Relaxed structures from a DFT study of an As dangling bond (backed by two Ga and one Al) near the interface of Al2O3 on As-terminated GaAs(001)

They can include metastable forms and reference structures, such as a clean host or a free molecule. Learned potentials proposed many of the starting structures, and made any amorphous part.

A reaction's end (Al56As56Ga48H4O78), relaxed in r2SCAN:
242
Lattice="11.3358 0 0 0 11.3358 0 -0.0883 -0.3394 31.3893" pbc="T T T"
As 9.627 3.474 0.052
As 3.638 3.532 0.269
As 1.129 6.537 0.27
As 7.539 7.311 0.312
As 0.871 0.405 0.38
H 0.067 5.476 0.509
As 10.324 10.025 0.555
As 4.855 10.156 0.738
As 6.565 0.592 0.92
Ga 8.574 5.285 1.406
Ga 11.163 2.526 1.63
Ga 2.707 5.276 1.697
Ga 5.379 2.681 1.759
Ga 0.037 8.07 1.814
Ga 5.897 8.182 1.88
Ga 2.755 11.022 1.89
Ga 8.576 10.944 2.083
As 7.072 3.975 3.01
As 4.237 6.744 3.055
As 9.84 6.683 3.126
As 1.318 3.855 3.159
As 4.124 1.168 3.288
As 9.938 1.165 3.299
As 1.44 9.487 3.255
As 7.144 9.541 3.455
Ga 5.649 5.332 4.505
Ga 8.412 2.576 4.584
Ga 11.271 5.299 4.567
Ga 2.868 8.076 4.624
Ga 0.002 10.975 4.64
Ga 2.712 2.547 4.69
Ga 8.548 8.047 4.723
Ga 5.605 11.041 4.669
As 7.051 1.123 6.034
As 9.854 3.93 6.037
As 4.226 3.955 6.004
As 1.394 6.687 6.008
As 4.214 9.565 6.044
As 1.373 1.059 6.086
As 7.027 6.686 6.052
As 9.937 9.551 6.061
Ga 5.621 2.528 7.44
Ga 0.017 8.129 7.449
Ga 8.479 10.995 7.434
Ga 11.266 2.484 7.457
Ga 2.809 5.322 7.465
Ga 8.452 5.309 7.485
Ga 5.643 8.158 7.454
Ga 2.805 10.979 7.486
As 4.234 1.09 8.863
As 9.873 1.066 8.885
As 1.376 3.891 8.864
As 7.035 3.9 8.894
As 9.896 6.742 8.857
As 4.218 6.757 8.879
As 1.394 9.544 8.885
As 7.064 9.578 8.861
Ga 2.802 2.486 10.291
Ga 8.452 2.483 10.305
Ga 5.64 5.349 10.293
Ga 11.289 5.311 10.278
Ga 2.806 8.153 10.321
Ga 8.482 8.153 10.283
Ga 5.663 11.02 10.282
Ga 11.292 10.95 10.284
As 1.384 1.031 11.669
As 7.079 1.065 11.747
As 4.222 3.94 11.693
As 9.835 3.942 11.706
As 1.377 6.703 11.709
As 7.079 6.738 11.722
As 4.236 9.609 11.684
As 9.863 9.557 11.728
Ga 11.246 2.445 13.005
Ga 5.68 2.566 13.097
Ga 11.255 8.082 13.107
Ga 5.678 8.217 13.073
Ga 2.828 11.004 13.133
Ga 2.795 5.309 13.156
Ga 8.442 5.328 13.234
Ga 8.485 10.975 13.207
As 1.35 3.766 14.428
As 9.945 1.089 14.535
As 4.252 1.188 14.477
As 4.283 6.811 14.492
As 1.375 9.491 14.453
As 7.029 9.54 14.612
As 7.028 3.889 14.676
As 9.898 6.726 14.662
Ga 11.221 5.033 15.9
Ga 2.824 8.177 15.913
Ga 0.107 10.974 15.897
Ga 5.653 11.134 15.9
Ga 2.79 2.494 15.982
Ga 5.481 5.31 16.018
Ga 8.528 2.43 16.075
Ga 8.531 8.223 16.118
As 1.911 6.064 17.005
As 9.576 10.142 17.141
As 3.697 10.198 17.15
As 1.845 0.612 17.391
As 3.693 4.342 17.432
As 7.034 1.022 17.539
As 10.121 3.587 17.497
As 7.045 6.686 17.5
H 5.937 2.109 17.713
H 1.426 6.294 18.422
Al 8.699 5.21 18.584
Al 10.039 9.841 19.409
Al 4.243 10.26 19.497
O 9.739 6.114 19.685
Al 6.399 7.393 19.72
O 10.904 8.33 19.956
O 5.071 8.732 20.016
O 5.31 0.288 20.091
O 8.185 4.341 20.15
O 8.41 10.134 20.118
O 2.24 7.495 20.23
O 2.576 10.312 20.174
Al 7.269 0.128 20.281
O 2.727 1.988 20.261
Al 1.479 0.571 20.405
O 5.478 3.248 20.418
O 5.132 6.256 20.449
Al 1.194 9.074 20.39
O 0.063 10.654 20.41
O 8.255 1.603 20.559
Al 4.442 1.794 20.571
O 0.259 1.963 20.603
O 0.356 4.631 20.616
Al 3.946 7.552 20.704
Al 7.244 3.07 20.811
O 2.844 4.684 20.803
Al 1.549 5.913 20.776
O 7.75 7.745 20.789
Al 1.535 3.268 20.934
Al 9.889 4.759 20.918
Al 9.597 7.421 20.913
Al 4.594 4.698 21.131
Al 9.984 1.662 21.281
Al 7.876 9.239 21.857
O 9.696 3.271 22.064
O 9.611 8.904 22.147
O 7.206 10.922 22.114
O 9.742 6.057 22.168
O 1.069 9.055 22.167
O 1.773 0.618 22.279
O 4.399 1.699 22.343
O 3.77 7.715 22.44
Al 10.939 10.126 22.383
O 10.144 0.406 22.495
O 1.329 6.368 22.5
O 7.01 2.909 22.59
O 4.85 4.533 22.849
O 1.484 3.442 22.881
O 4.149 10.242 22.948
Al 3.405 0.388 23.017
Al 2.075 7.911 23.016
O 6.687 8.523 23.163
Al 4.945 8.807 23.264
Al 5.449 2.606 23.443
Al 8.57 3.064 23.415
Al 1.347 1.798 23.566
Al 7.515 0.225 23.746
Al 1.314 5.058 23.693
Al 9.54 5.937 23.892
O 8.638 1.55 24.231
O 11.212 10.336 24.188
O 6.015 0.939 24.363
O 8.497 4.513 24.366
Al 10.05 0.412 24.532
O 2.744 1.13 24.494
O 8.755 7.392 24.455
O -0.033 1.805 24.606
Al 4.605 5.06 24.584
O 11.104 5.37 24.64
O 2.762 5.607 24.583
O 8.659 10.415 24.558
O 2.064 8.483 24.672
Al 6.745 7.665 24.816
O 4.95 3.321 24.945
O 4.931 8.236 24.935
O 6.29 5.933 25.019
Al 9.12 8.889 25.338
Al 0.784 9.521 25.398
Al 7.506 4.894 25.837
Al 3.492 9.001 25.806
O 4.255 10.595 25.949
Al 5.616 0.366 25.998
Al 2.859 0.547 26.184
O 7.573 8.52 26.262
O 10.731 8.75 26.288
Al -0.015 1.99 26.387
Al 2.734 6.033 26.374
O 1.914 10.35 26.398
O 10.307 0.517 26.501
O 4.153 5.042 26.483
Al 10.826 5.121 26.472
O 8.998 5.625 26.608
Al 4.733 3.387 26.723
O 4.463 1.517 26.836
O 1.711 1.875 26.817
O 6.994 0.059 26.93
O 10.619 3.471 26.958
O 6.561 3.832 26.957
O 1.138 5.616 26.959
O 3.171 7.682 26.965
Al 7.712 8.402 27.989
Al 11.118 8.685 28.107
Al 10.332 0.319 28.273
O 3.761 3.155 28.42
Al 8.84 5.659 28.389
O 7.423 6.736 28.489
Al 6.945 0.136 28.647
Al 1.728 2.364 28.564
O 9.408 8.602 28.617
Al 4.447 1.398 28.746
O 11.205 1.776 28.726
Al 6.819 3.571 28.732
O 10.554 5.516 28.676
O 1.044 7.622 28.68
O 0.196 10.343 28.662
Al 2.965 7.709 28.76
O 8.49 4.021 28.874
Al 1.049 5.741 28.901
O 5.143 -0.239 28.993
O 6.24 1.931 28.989
O 8.806 0.014 29.113
O 2.663 0.891 29.065
Al 10.545 3.541 29.075
O 1.069 3.899 29.144
O 2.915 5.899 29.07
O 7.109 9.535 29.224
O 4.846 7.791 29.29
O 5.668 4.859 29.392
O 2.946 9.431 29.374
Al 3.909 4.492 29.63
Al 1.752 10.747 29.556
Al 6.109 6.569 29.741
Al 4.761 9.548 29.738
Al 8.802 9.728 29.959
H 6.856 0.416 30.852

A reaction's end (Al56As56Ga48H4O78), relaxed in r2SCAN:
242
Lattice="11.3358 0 0 0 11.3358 0 -0.0883 -0.3394 31.3893" pbc="T T T"
As 9.644 3.459 0.067
As 1.634 6.951 0.129
As 3.619 3.509 0.256
As 7.558 7.311 0.312
As 0.972 0.473 0.356
H 10.721 8.892 0.519
As 10.235 10.341 0.472
As 4.871 10.119 0.728
As 6.558 0.583 0.922
Ga 8.617 5.278 1.385
Ga 11.199 2.574 1.647
Ga 2.71 5.345 1.602
Ga 5.383 2.695 1.749
Ga 5.9 8.147 1.883
Ga 2.8 10.971 1.891
Ga 0.384 7.717 1.964
Ga 8.508 10.992 2.208
As 7.098 3.974 3.007
As 1.374 3.891 3.136
As 9.893 6.628 3.135
As 4.272 6.71 3.077
As 4.155 1.149 3.282
As 9.982 1.179 3.324
As 1.45 9.491 3.28
As 7.144 9.488 3.487
Ga 5.691 5.328 4.523
Ga 8.434 2.581 4.594
Ga 11.306 5.251 4.603
Ga 2.914 8.073 4.632
Ga 2.754 2.556 4.67
Ga 8.612 8.036 4.735
Ga 0.027 10.975 4.675
Ga 5.627 11.031 4.689
As 7.079 1.116 6.04
As 4.261 3.947 6.012
As 1.426 6.68 6.013
As 1.415 1.072 6.086
As 9.878 3.909 6.069
As 7.083 6.674 6.062
As 9.968 9.547 6.085
As 4.244 9.556 6.065
Ga 5.646 2.519 7.449
Ga 8.5 10.99 7.449
Ga 11.3 2.469 7.475
Ga 2.84 5.313 7.47
Ga 8.486 5.301 7.511
Ga 0.051 8.116 7.462
Ga 5.685 8.146 7.46
Ga 2.833 10.979 7.494
As 4.261 1.083 8.875
As 9.901 1.054 8.898
As 1.405 3.887 8.874
As 7.061 3.89 8.904
As 4.25 6.748 8.881
As 9.928 6.738 8.874
As 1.422 9.541 8.892
As 7.091 9.571 8.874
Ga 2.828 2.48 10.301
Ga 8.478 2.475 10.315
Ga -0.018 5.304 10.291
Ga 5.664 5.34 10.302
Ga 2.836 8.147 10.323
Ga 8.509 8.146 10.294
Ga -0.02 10.939 10.296
Ga 5.687 11.013 10.293
As 1.407 1.025 11.676
As 4.245 3.934 11.702
As 9.858 3.937 11.712
As 1.404 6.7 11.713
As 7.102 6.731 11.729
As 4.258 9.602 11.691
As 9.886 9.55 11.739
As 7.103 1.059 11.754
Ga 11.267 2.439 13.011
Ga 5.701 2.558 13.103
Ga 11.277 8.073 13.114
Ga 5.698 8.209 13.078
Ga 2.848 10.997 13.139
Ga 2.815 5.304 13.163
Ga 8.462 5.32 13.241
Ga 8.505 10.969 13.216
As 1.368 3.763 14.433
As 9.964 1.085 14.54
As 4.27 1.183 14.48
As 4.301 6.807 14.496
As 1.393 9.485 14.457
As 7.045 9.535 14.614
As 7.046 3.883 14.681
As 9.917 6.719 14.668
Ga 11.237 5.026 15.907
Ga 2.841 8.171 15.918
Ga 0.122 10.968 15.898
Ga 5.667 11.126 15.903
Ga 2.807 2.489 15.985
Ga 5.494 5.304 16.019
Ga 8.544 2.424 16.08
Ga 8.542 8.217 16.12
As 1.927 6.06 17.008
As 9.585 10.139 17.136
As 3.708 10.195 17.152
As 1.856 0.608 17.389
As 3.707 4.338 17.433
As 7.045 1.019 17.539
As 10.129 3.586 17.503
As 7.046 6.689 17.497
H 5.949 2.108 17.705
H 1.447 6.294 18.425
Al 8.697 5.212 18.578
Al 10.038 9.847 19.407
Al 4.24 10.266 19.502
O 9.737 6.117 19.675
Al 6.391 7.397 19.716
O 10.902 8.334 19.951
O 5.067 8.737 20.017
O 5.302 0.301 20.083
O 8.179 4.347 20.141
O 8.408 10.143 20.111
O 2.716 1.999 20.249
O 2.234 7.499 20.231
O 2.572 10.316 20.17
Al 7.262 0.135 20.275
Al 1.473 0.578 20.4
O 5.467 3.26 20.415
Al 1.192 9.078 20.39
O 0.06 10.658 20.406
O 5.125 6.264 20.452
O 8.243 1.613 20.556
Al 4.431 1.805 20.562
O 0.25 1.971 20.604
O 0.351 4.642 20.62
Al 3.939 7.559 20.708
Al 7.234 3.081 20.806
O 2.837 4.693 20.799
Al 1.544 5.922 20.79
O 7.747 7.751 20.775
Al 1.529 3.278 20.932
Al 9.883 4.763 20.911
Al 9.592 7.426 20.902
Al 4.584 4.707 21.134
Al 9.973 1.67 21.276
Al 7.872 9.245 21.845
O 9.683 3.278 22.06
O 9.605 8.907 22.136
O 7.194 10.924 22.103
O 9.734 6.062 22.156
O 1.064 9.059 22.167
O 1.769 0.621 22.269
O 4.378 1.716 22.332
O 3.761 7.725 22.444
Al 10.932 10.129 22.374
O 10.129 0.406 22.481
O 1.335 6.378 22.515
O 6.994 2.929 22.584
O 1.486 3.455 22.88
O 4.826 4.543 22.855
O 4.164 10.256 22.917
Al 3.402 0.393 23.013
Al 2.071 7.927 23.031
O 6.684 8.523 23.148
Al 4.945 8.817 23.253
Al 5.427 2.627 23.429
Al 8.555 3.069 23.41
Al 1.34 1.807 23.55
Al 7.487 0.225 23.74
Al 1.319 5.068 23.709
Al 9.533 5.937 23.878
O 8.611 1.55 24.214
O 11.195 10.34 24.176
O 5.976 0.933 24.336
O 8.495 4.515 24.368
O 8.747 7.39 24.441
Al 10.029 0.415 24.502
O 2.726 1.132 24.486
O 8.641 10.415 24.54
O -0.057 1.816 24.565
Al 4.585 5.068 24.601
O 11.091 5.371 24.628
O 2.744 5.617 24.627
O 2.071 8.533 24.681
Al 6.75 7.654 24.794
O 4.944 3.323 24.941
O 4.94 8.231 24.923
O 6.287 5.93 25.014
Al 9.109 8.893 25.321
Al 0.771 9.556 25.406
Al 7.5 4.895 25.838
Al 3.512 8.949 25.806
O 4.186 10.577 25.932
Al 5.552 0.349 25.957
Al 2.807 0.559 26.183
O 7.564 8.511 26.243
Al -0.046 2.012 26.338
O 10.711 8.762 26.274
Al 10.805 5.114 26.449
O 1.811 10.428 26.446
O 10.284 0.538 26.468
O 4.163 5.037 26.487
Al 2.722 6.006 26.462
O 8.989 5.632 26.622
Al 4.729 3.377 26.715
O 4.426 1.505 26.812
O 1.672 1.919 26.789
O 6.934 0.039 26.876
O 10.58 3.471 26.937
O 6.557 3.831 26.955
O 1.09 5.609 26.97
O 3.154 7.681 26.992
Al 7.683 8.378 27.966
Al 11.091 8.69 28.087
Al 10.303 0.337 28.232
O 3.776 3.151 28.399
Al 8.822 5.644 28.405
Al 1.664 2.357 28.542
O 7.401 6.723 28.493
Al 6.898 0.156 28.587
O 9.377 8.611 28.603
Al 4.417 1.402 28.724
O 11.169 1.778 28.732
Al 6.798 3.569 28.73
O 10.521 5.496 28.741
O 1.004 7.622 28.664
O 0.141 10.349 28.67
Al 2.923 7.698 28.816
O 8.467 4.008 28.894
Al 1.008 5.731 28.936
O 5.117 -0.228 28.992
O 8.751 0.048 29.031
O 2.63 0.9 29.016
O 6.222 1.925 28.96
O 2.896 5.853 28.95
Al 10.523 3.548 29.116
O 1.048 3.886 29.152
O 7.067 9.535 29.174
O 4.823 7.777 29.309
O 2.94 9.454 29.321
O 5.652 4.855 29.407
Al 1.737 10.745 29.491
Al 3.887 4.482 29.602
Al 4.741 9.544 29.717
Al 6.092 6.565 29.756
Al 8.745 9.779 29.871
H 6.947 0.332 30.875

A reaction's end (Al56As56Ga48H4O78), relaxed in HSE06:
242
Lattice="11.3358 0 0 0 11.3358 0 -0.0883 -0.3394 31.3893" pbc="T T T"
As 9.624 3.477 0.028
As 3.626 3.525 0.257
As 1.107 6.515 0.251
As 7.556 7.34 0.298
As 0.864 0.402 0.375
H 0.042 5.461 0.509
As 10.334 10.038 0.548
As 4.86 10.164 0.737
As 6.559 0.588 0.914
Ga 8.583 5.299 1.381
Ga 11.165 2.54 1.615
Ga 5.382 2.69 1.744
Ga 2.708 5.281 1.68
Ga 0.039 8.072 1.793
Ga 5.902 8.183 1.869
Ga 2.755 11.027 1.882
Ga 8.577 10.949 2.074
As 7.078 3.986 2.99
As 4.237 6.748 3.04
As 1.321 3.861 3.147
As 9.841 6.689 3.112
As 1.439 9.489 3.24
As 4.127 1.176 3.274
As 9.942 1.174 3.285
As 7.143 9.548 3.445
Ga 5.652 5.336 4.491
Ga 8.412 2.584 4.57
Ga 11.273 5.305 4.556
Ga 2.87 8.081 4.614
Ga 0.003 10.98 4.627
Ga 2.714 2.551 4.681
Ga 8.55 8.053 4.713
Ga 5.605 11.049 4.658
As 7.053 1.13 6.024
As 9.855 3.935 6.028
As 4.229 3.961 5.995
As 1.396 6.693 5.999
As 7.028 6.691 6.043
As 4.215 9.571 6.035
As 1.373 1.063 6.078
As 9.938 9.558 6.053
Ga 5.623 2.534 7.433
Ga 0.019 8.135 7.443
Ga 5.644 8.164 7.448
Ga 8.479 11.002 7.428
Ga 11.266 2.489 7.45
Ga 2.811 5.328 7.459
Ga 8.454 5.314 7.48
Ga 2.807 10.984 7.481
As 4.236 1.095 8.86
As 9.874 1.071 8.883
As 1.377 3.896 8.86
As 7.037 3.905 8.891
As 9.899 6.749 8.854
As 4.219 6.763 8.876
As 1.396 9.549 8.883
As 7.066 9.584 8.858
Ga 2.804 2.491 10.291
Ga 8.454 2.488 10.307
Ga 11.292 5.316 10.278
Ga 5.641 5.354 10.293
Ga 2.807 8.158 10.322
Ga 8.485 8.158 10.281
Ga 5.665 11.026 10.282
Ga 11.293 10.956 10.284
As 1.387 1.037 11.673
As 4.224 3.944 11.696
As 9.835 3.949 11.709
As 1.379 6.708 11.712
As 7.083 6.742 11.723
As 4.236 9.616 11.687
As 9.863 9.564 11.731
As 7.081 1.068 11.752
Ga 11.246 2.45 13.009
Ga 5.681 2.57 13.102
Ga 11.255 8.087 13.11
Ga 5.684 8.224 13.072
Ga 2.828 11.011 13.141
Ga 2.799 5.314 13.163
Ga 8.442 5.333 13.242
Ga 8.487 10.98 13.217
As 1.352 3.771 14.435
As 9.948 1.093 14.547
As 4.254 1.193 14.488
As 4.293 6.816 14.492
As 1.374 9.497 14.46
As 7.031 9.542 14.622
As 7.032 3.889 14.686
As 9.898 6.734 14.67
Ga 11.218 5.04 15.905
Ga 2.828 8.177 15.908
Ga 0.104 10.973 15.912
Ga 5.656 11.136 15.911
Ga 2.79 2.498 15.991
Ga 5.486 5.315 16.021
Ga 8.531 2.431 16.092
Ga 8.533 8.229 16.134
As 1.922 6.068 16.992
As 3.686 10.207 17.15
As 9.547 10.175 17.151
As 1.855 0.606 17.399
As 3.687 4.359 17.428
As 10.13 3.589 17.509
As 7.052 6.68 17.51
As 7.031 1.026 17.556
H 5.934 2.112 17.729
H 1.458 6.337 18.406
Al 8.703 5.205 18.596
Al 10.03 9.84 19.417
Al 4.231 10.253 19.499
O 9.737 6.109 19.701
Al 6.388 7.386 19.728
O 10.892 8.33 19.956
O 5.053 8.719 20.009
O 5.3 0.279 20.095
O 8.401 10.128 20.123
O 8.189 4.333 20.157
O 2.225 7.478 20.247
O 2.564 10.297 20.177
Al 7.267 0.125 20.282
O 2.724 1.98 20.273
Al 1.477 0.562 20.416
O 5.477 3.239 20.428
Al 1.18 9.066 20.401
O 0.057 10.647 20.422
O 5.121 6.25 20.461
O 8.257 1.597 20.565
Al 4.44 1.785 20.58
O 0.258 1.954 20.613
O 0.357 4.625 20.632
Al 3.935 7.544 20.709
Al 7.248 3.063 20.815
O 2.842 4.671 20.82
Al 1.551 5.897 20.806
O 7.739 7.743 20.794
Al 9.887 4.756 20.929
Al 9.588 7.419 20.922
Al 1.531 3.257 20.951
Al 4.592 4.688 21.14
Al 9.984 1.657 21.29
Al 7.871 9.239 21.856
O 9.692 3.265 22.067
O 9.602 8.901 22.146
O 7.206 10.918 22.116
O 9.739 6.053 22.179
O 1.056 9.044 22.174
O 1.776 0.615 22.287
O 4.4 1.693 22.35
O 3.766 7.718 22.442
Al 10.93 10.12 22.384
O 10.145 0.401 22.501
O 1.33 6.361 22.52
O 7.01 2.903 22.591
O 1.476 3.436 22.895
O 4.85 4.517 22.856
Al 3.406 0.387 23.025
Al 2.074 7.909 23.018
O 4.138 10.238 22.958
O 6.681 8.525 23.167
Al 4.941 8.809 23.271
Al 5.449 2.608 23.442
Al 8.567 3.059 23.416
Al 1.345 1.791 23.571
Al 7.518 0.225 23.744
Al 1.31 5.051 23.71
Al 9.538 5.929 23.904
O 8.641 1.547 24.228
O 11.204 10.325 24.188
O 6.02 0.934 24.362
O 8.489 4.507 24.364
Al 10.049 0.406 24.531
O 2.742 1.13 24.497
O 8.757 7.389 24.458
O -0.031 1.792 24.613
Al 4.606 5.05 24.59
O 2.764 5.594 24.588
O 8.66 10.416 24.559
O 11.1 5.36 24.655
O 2.062 8.478 24.672
Al 6.744 7.667 24.816
O 4.933 8.243 24.939
O 4.968 3.318 24.95
O 6.287 5.935 25.016
Al 9.122 8.889 25.332
Al 0.783 9.516 25.395
Al 7.498 4.892 25.831
Al 3.486 9.005 25.803
O 4.252 10.597 25.948
Al 5.613 0.366 25.994
Al 2.86 0.541 26.182
O 7.581 8.519 26.259
O 10.733 8.749 26.286
Al -0.014 1.977 26.391
Al 2.74 6.029 26.374
O 1.92 10.339 26.387
O 10.308 0.513 26.506
O 4.156 5.036 26.476
Al 10.827 5.114 26.494
O 8.991 5.609 26.599
Al 4.741 3.385 26.725
O 4.461 1.514 26.832
O 1.71 1.86 26.821
O 6.985 0.057 26.927
O 10.626 3.458 26.969
O 6.56 3.838 26.96
O 1.147 5.608 26.956
O 3.174 7.68 26.96
Al 7.722 8.402 27.984
Al 11.122 8.684 28.103
Al 10.334 0.312 28.274
O 3.782 3.155 28.413
Al 8.834 5.649 28.375
O 7.43 6.738 28.483
Al 6.944 0.131 28.639
Al 1.721 2.35 28.564
O 10.556 5.51 28.635
O 9.414 8.603 28.614
Al 4.453 1.399 28.738
O 11.211 1.765 28.728
Al 6.813 3.574 28.732
O 1.047 7.618 28.673
O 0.201 10.338 28.66
Al 2.966 7.708 28.752
O 8.481 4.025 28.877
Al 1.056 5.737 28.889
O 5.145 -0.238 28.995
O 6.243 1.929 28.983
O 8.807 0.01 29.108
O 2.669 0.891 29.066
Al 10.556 3.535 29.057
O 1.074 3.892 29.133
O 2.918 5.899 29.065
O 7.116 9.535 29.212
O 4.844 7.794 29.289
O 5.671 4.867 29.399
O 2.944 9.428 29.372
Al 3.913 4.491 29.624
Al 1.755 10.746 29.553
Al 6.114 6.578 29.736
Al 4.756 9.549 29.736
Al 8.803 9.725 29.952
H 6.847 0.418 30.848

A reaction's end (Al56As56Ga48H4O78), relaxed in HSE06:
242
Lattice="11.3358 0 0 0 11.3358 0 -0.0883 -0.3394 31.3893" pbc="T T T"
As 9.648 3.517 0.007
As 3.608 3.642 0.301
As 7.567 7.345 0.286
As 0.864 0.362 0.368
As 10.315 10.017 0.547
As 4.862 10.174 0.729
As 6.557 0.612 0.907
Ga 3.075 5.781 1.248
Ga 8.646 5.33 1.365
Ga 11.159 2.47 1.511
Ga 5.398 2.725 1.738
Ga 0.191 8.052 1.689
Ga 5.957 8.238 1.868
Ga 2.766 11.01 1.883
Ga 8.59 10.975 2.062
H 2.108 4.708 2.676
As 7.117 4.003 2.973
As 9.94 6.708 3.05
As 4.331 6.823 3.093
As 4.144 1.186 3.258
As 9.964 1.187 3.282
As 1.17 3.675 3.29
As 1.439 9.507 3.25
As 7.188 9.578 3.451
Ga 5.707 5.33 4.496
Ga 8.423 2.59 4.562
Ga 11.234 5.32 4.609
Ga 2.874 8.119 4.622
Ga 0.018 10.987 4.634
Ga 8.616 8.059 4.67
Ga 5.624 11.061 4.653
Ga 2.77 2.498 4.75
As 7.07 1.137 6.024
As 4.259 3.975 6.002
As 1.42 6.692 5.997
As 7.08 6.707 6.025
As 4.238 9.585 6.043
As 1.384 1.046 6.115
As 9.841 3.932 6.059
As 9.958 9.563 6.057
Ga 5.645 2.538 7.441
Ga 0.039 8.137 7.444
Ga 5.678 8.169 7.436
Ga 8.493 11.005 7.429
Ga 11.282 2.496 7.468
Ga 2.831 5.333 7.468
Ga 8.458 5.326 7.501
Ga 2.828 10.975 7.508
As 4.254 1.102 8.867
As 9.886 1.072 8.888
As 1.396 3.904 8.867
As 7.047 3.911 8.904
As 4.246 6.771 8.87
As 9.918 6.754 8.859
As 1.411 9.542 8.896
As 7.083 9.589 8.86
Ga 2.82 2.495 10.298
Ga 8.469 2.491 10.313
Ga -0.028 5.322 10.286
Ga 5.652 5.36 10.302
Ga 2.829 8.156 10.328
Ga 8.502 8.164 10.285
Ga -0.03 10.957 10.29
Ga 5.681 11.03 10.287
As 1.4 1.04 11.673
As 4.235 3.95 11.702
As 9.85 3.954 11.712
As 1.397 6.71 11.717
As 7.099 6.748 11.723
As 4.25 9.62 11.689
As 9.877 9.567 11.735
As 7.095 1.072 11.755
Ga 11.259 2.454 13.012
Ga 5.694 2.573 13.105
Ga 11.268 8.09 13.113
Ga 5.698 8.228 13.073
Ga 2.84 11.014 13.143
Ga 2.81 5.316 13.171
Ga 8.455 5.337 13.244
Ga 8.499 10.983 13.222
As 1.361 3.775 14.439
As 9.96 1.097 14.548
As 4.263 1.196 14.486
As 4.306 6.821 14.491
As 1.386 9.5 14.459
As 7.041 9.546 14.623
As 7.044 3.894 14.685
As 9.909 6.738 14.672
Ga 11.228 5.044 15.909
Ga 2.84 8.181 15.907
Ga 0.114 10.975 15.911
Ga 5.664 11.14 15.91
Ga 2.8 2.501 15.992
Ga 5.496 5.319 16.02
Ga 8.54 2.434 16.092
Ga 8.54 8.233 16.137
As 1.935 6.073 16.988
As 3.694 10.211 17.149
As 9.555 10.181 17.147
As 1.863 0.609 17.396
As 3.698 4.362 17.426
As 10.136 3.594 17.509
As 7.052 6.686 17.508
As 7.038 1.03 17.551
H 5.943 2.118 17.721
H 1.485 6.352 18.401
Al 8.7 5.206 18.592
Al 10.025 9.844 19.416
Al 4.226 10.254 19.502
O 9.733 6.111 19.695
Al 6.379 7.386 19.728
O 10.885 8.333 19.95
O 5.044 8.717 20.006
O 5.295 0.284 20.086
O 8.182 4.335 20.149
O 8.394 10.131 20.113
O 2.556 10.296 20.17
Al 7.261 0.127 20.283
O 2.715 1.983 20.267
O 2.216 7.473 20.252
Al 1.47 0.565 20.417
O 5.469 3.243 20.425
Al 1.174 9.064 20.401
O 0.052 10.649 20.42
O 5.114 6.251 20.463
O 8.248 1.601 20.558
Al 4.431 1.789 20.573
O 0.251 1.959 20.612
O 0.352 4.63 20.638
Al 3.926 7.545 20.713
Al 7.24 3.067 20.81
O 2.837 4.671 20.822
Al 1.547 5.897 20.831
O 7.733 7.745 20.788
Al 9.882 4.759 20.926
Al 9.581 7.422 20.916
Al 1.525 3.26 20.957
Al 4.585 4.69 21.147
Al 9.974 1.661 21.285
Al 7.862 9.238 21.854
O 9.68 3.268 22.061
O 9.595 8.903 22.139
O 7.198 10.918 22.107
O 9.731 6.058 22.171
O 1.047 9.04 22.173
O 1.769 0.616 22.281
O 4.388 1.697 22.342
O 3.758 7.72 22.445
Al 10.923 10.124 22.378
O 10.131 0.403 22.491
O 1.338 6.358 22.545
O 6.999 2.905 22.584
O 1.476 3.441 22.903
O 4.835 4.517 22.863
O 4.146 10.244 22.922
Al 3.401 0.385 23.019
Al 2.069 7.915 23.03
O 6.673 8.524 23.16
Al 4.933 8.813 23.269
Al 5.434 2.617 23.429
Al 8.556 3.058 23.41
Al 1.336 1.791 23.569
Al 7.504 0.223 23.737
Al 1.319 5.053 23.744
Al 9.527 5.926 23.894
O 8.626 1.545 24.221
O 11.203 10.341 24.175
O 6.002 0.92 24.352
O 8.479 4.505 24.359
O 8.739 7.382 24.448
Al 10.037 0.407 24.521
O 2.73 1.123 24.49
O 8.649 10.413 24.544
O -0.044 1.796 24.605
Al 4.581 5.046 24.609
O 11.08 5.349 24.644
O 2.756 5.589 24.645
O 2.063 8.505 24.675
Al 6.734 7.653 24.807
O 4.95 3.303 24.942
O 4.929 8.234 24.933
O 6.277 5.925 25.016
Al 9.101 8.886 25.319
Al 0.772 9.533 25.391
Al 7.488 4.883 25.827
Al 3.487 8.964 25.817
O 4.217 10.575 25.931
Al 5.588 0.336 25.976
Al 2.835 0.53 26.172
O 7.564 8.511 26.248
O 10.706 8.763 26.258
Al -0.031 1.975 26.383
O 1.869 10.367 26.412
O 10.284 0.516 26.496
O 4.179 5.01 26.49
Al 10.804 5.098 26.472
Al 2.749 5.994 26.494
O 8.978 5.604 26.601
Al 4.744 3.354 26.711
O 4.445 1.488 26.818
O 1.694 1.86 26.815
O 6.957 0.028 26.914
O 6.561 3.809 26.946
O 1.106 5.576 26.946
O 10.596 3.448 26.968
O 3.173 7.679 26.994
Al 7.701 8.392 27.973
Al 11.093 8.692 28.065
Al 10.308 0.313 28.263
O 3.786 3.125 28.402
Al 8.815 5.64 28.379
O 7.409 6.731 28.482
Al 6.926 0.113 28.626
Al 1.696 2.34 28.555
O 1.004 7.613 28.588
O 9.393 8.598 28.595
Al 4.441 1.378 28.715
O 11.192 1.758 28.725
Al 6.798 3.559 28.72
O 10.528 5.488 28.663
O 0.164 10.338 28.658
Al 2.905 7.7 28.817
O 8.456 4.017 28.882
Al 1.018 5.725 28.887
O 2.907 5.841 28.876
O 5.133 -0.25 28.994
O 6.228 1.914 28.97
Al 10.548 3.538 29.047
O 8.784 0.006 29.099
O 2.653 0.903 29.086
O 1.063 3.878 29.129
O 7.101 9.524 29.204
O 4.814 7.776 29.323
O 2.933 9.459 29.319
O 5.658 4.856 29.389
Al 1.732 10.744 29.522
Al 3.895 4.488 29.557
Al 6.095 6.57 29.737
Al 4.722 9.537 29.725
Al 8.79 9.716 29.936
H 6.852 0.438 30.845
As 1.496 6.744 31.374
